Relaxed crystal structures

Mn2RuSn (I-4m2), relaxed in r2SCAN:
{"group": "I-4m2", "cell": {"a": 3.977, "c": 7.804}, "sites": [["Mn", "2a", 0, 0, 0], ["Mn", "2c", 0, 0.5, 0.25], ["Ru", "2b", 0, 0, 0.5], ["Sn", "2d", 0, 0.5, 0.75]]}

Mn12RuSn3 (Im-3m), relaxed in r2SCAN:
{"group": "Im-3m", "cell": {"a": 7.919}, "sites": [["Ru", "2a", 0, 0, 0], ["Sn", "6b", 0, 0.5, 0.5], ["Mn", "24h", 0, 0.2424, 0.2424]]}

Mn6RuSn (Fm-3m), relaxed in r2SCAN:
{"group": "Fm-3m", "cell": {"a": 7.86}, "sites": [["Ru", "4a", 0, 0, 0], ["Sn", "4b", 0.5, 0.5, 0.5], ["Mn", "24d", 0, 0.25, 0.25]]}

Mn9RuSn2 (P-3m1), relaxed in r2SCAN:
{"group": "P-3m1", "cell": {"a": 5.638, "c": 6.869}, "sites": [["Ru", "1a", 0, 0, 0], ["Mn", "3e", 0.5, 0, 0], ["Sn", "2d", "1/3", "2/3", 0.3461], ["Mn", "6i", 0.8394, 0.1606, 0.3166]]}

Mn6RuSn (P4/m), relaxed in r2SCAN:
{"group": "P4/m", "cell": {"a": 5.609, "c": 3.845}, "sites": [["Mn", "2e", 0, 0.5, 0], ["Mn", "4k", 0.2213, 0.2474, 0.5], ["Ru", "1a", 0, 0, 0], ["Sn", "1c", 0.5, 0.5, 0]]}
